Relaxed surfaces of ThNi2Ge2 (I4/mmm)

Miller indices refer to the conventional cell with roughly a = 4.2 Å, c = 9.7 Å. A slab's termination, or an adsorbate's site, needn't be the most stable one. Unless it was free, the lattice is the bulk crystal's, which may come from another functional.

A (100) slab (10 Ge, 10 Ni and 5 Th atoms), relaxed in RPBE:
25
Lattice="4.2164 0 0 0 9.8041 0 0 0 24.0527" pbc="T T F"
Ge 0 3.503 7.607
Ge 0 6.301 7.607
Th 0 0 7.995
Ni 2.108 2.478 8.006
Ni 2.108 7.326 8.006
Ni 0 2.459 9.837
Th 2.108 4.902 9.818
Ni 0 7.346 9.837
Ge 2.108 1.291 9.996
Ge 2.108 8.513 9.996
Th 0 0 12.026
Ni 2.108 2.508 12.026
Ge 0 3.627 12.026
Ge 0 6.177 12.026
Ni 2.108 7.296 12.026
Ge 2.108 1.291 14.057
Ge 2.108 8.513 14.057
Ni 0 2.459 14.216
Th 2.108 4.902 14.235
Ni 0 7.346 14.216
Ni 2.108 2.478 16.047
Ni 2.108 7.326 16.047
Th 0 0 16.058
Ge 0 3.503 16.446
Ge 0 6.301 16.446

A (100) slab with CH3 added as an adsorbate (1 C, 20 Ge, 3 H, 20 Ni and 10 Th atoms), relaxed in RPBE with the first 30 atoms held:
54
Lattice="8.4327 0 0 0 9.8041 0 0 0 24.0527" pbc="T T F"
Ge 0 3.503 6.357
Ge 4.216 3.503 6.357
Ge 0 6.301 6.357
Ge 4.216 6.301 6.357
Th 0 0 6.745
Th 4.216 0 6.745
Ni 2.108 2.478 6.756
Ni 6.325 2.478 6.756
Ni 2.108 7.326 6.756
Ni 6.325 7.326 6.756
Ni 0 2.459 8.587
Ni 4.216 2.459 8.587
Th 2.108 4.902 8.568
Th 6.325 4.902 8.568
Ni 0 7.346 8.587
Ni 4.216 7.346 8.587
Ge 2.108 1.291 8.746
Ge 6.325 1.291 8.746
Ge 2.108 8.513 8.746
Ge 6.325 8.513 8.746
Th 0 0 10.776
Th 4.216 0 10.776
Ni 2.108 2.508 10.776
Ni 6.325 2.508 10.776
Ge 0 3.627 10.776
Ge 4.216 3.627 10.776
Ge 0 6.177 10.776
Ge 4.216 6.177 10.776
Ni 2.108 7.296 10.776
Ni 6.325 7.296 10.776
Ge 2.109 1.32 12.808
Ge 6.325 1.29 12.819
Ge 2.108 8.537 12.795
Ge 6.325 8.518 12.82
Ni 0.004 7.361 12.942
Ni 4.213 7.361 12.942
Ni 0.01 2.449 12.966
Ni 4.207 2.449 12.966
Th 2.108 4.869 13
Th 6.325 4.907 12.959
Ni 2.109 7.258 14.734
Th 0.047 0.013 14.824
Th 4.171 0.013 14.825
Ni 6.325 2.511 14.781
Ni 6.325 7.3 14.79
Ni 2.108 2.246 14.99
Ge 0.016 3.536 15.146
Ge 4.201 3.537 15.145
Ge 4.221 6.277 15.163
Ge 8.428 6.278 15.163
H 2.107 9.556 16.501
C 2.112 0.889 16.581
H 1.256 1.121 17.245
H 2.979 1.112 17.236

A (100) slab with CH3 added as an adsorbate (1 C, 20 Ge, 3 H, 20 Ni and 10 Th atoms), relaxed in RPBE with the first 30 atoms held:
54
Lattice="8.4327 0 0 0 9.8041 0 0 0 24.0527" pbc="T T F"
Ge 0 3.503 6.357
Ge 4.216 3.503 6.357
Ge 0 6.301 6.357
Ge 4.216 6.301 6.357
Th 0 0 6.745
Th 4.216 0 6.745
Ni 2.108 2.478 6.756
Ni 6.325 2.478 6.756
Ni 2.108 7.326 6.756
Ni 6.325 7.326 6.756
Ni 0 2.459 8.587
Ni 4.216 2.459 8.587
Th 2.108 4.902 8.568
Th 6.325 4.902 8.568
Ni 0 7.346 8.587
Ni 4.216 7.346 8.587
Ge 2.108 1.291 8.746
Ge 6.325 1.291 8.746
Ge 2.108 8.513 8.746
Ge 6.325 8.513 8.746
Th 0 0 10.776
Th 4.216 0 10.776
Ni 2.108 2.508 10.776
Ni 6.325 2.508 10.776
Ge 0 3.627 10.776
Ge 4.216 3.627 10.776
Ge 0 6.177 10.776
Ge 4.216 6.177 10.776
Ni 2.108 7.296 10.776
Ni 6.325 7.296 10.776
Ge 2.114 1.278 12.828
Ge 6.325 1.286 12.798
Ge 2.113 8.526 12.828
Ge 6.326 8.517 12.797
Ni 0.01 2.44 12.957
Ni 4.215 2.449 12.956
Th 2.106 4.902 12.964
Th 6.327 4.901 12.966
Ni 0.009 7.362 12.958
Ni 4.214 7.356 12.954
Ni 6.325 2.649 14.698
Ni 6.325 7.156 14.698
Ni 2.109 2.462 14.808
Ni 2.108 7.343 14.808
Th 4.342 9.801 14.868
Th 8.316 9.803 14.852
Ge 0.04 3.542 15.171
Ge 4.174 3.551 15.163
Ge 0.041 6.262 15.171
Ge 4.174 6.257 15.163
C 6.221 0.006 16.739
H 5.68 0.907 17.109
H 5.68 8.912 17.116
H 7.136 0.009 17.368
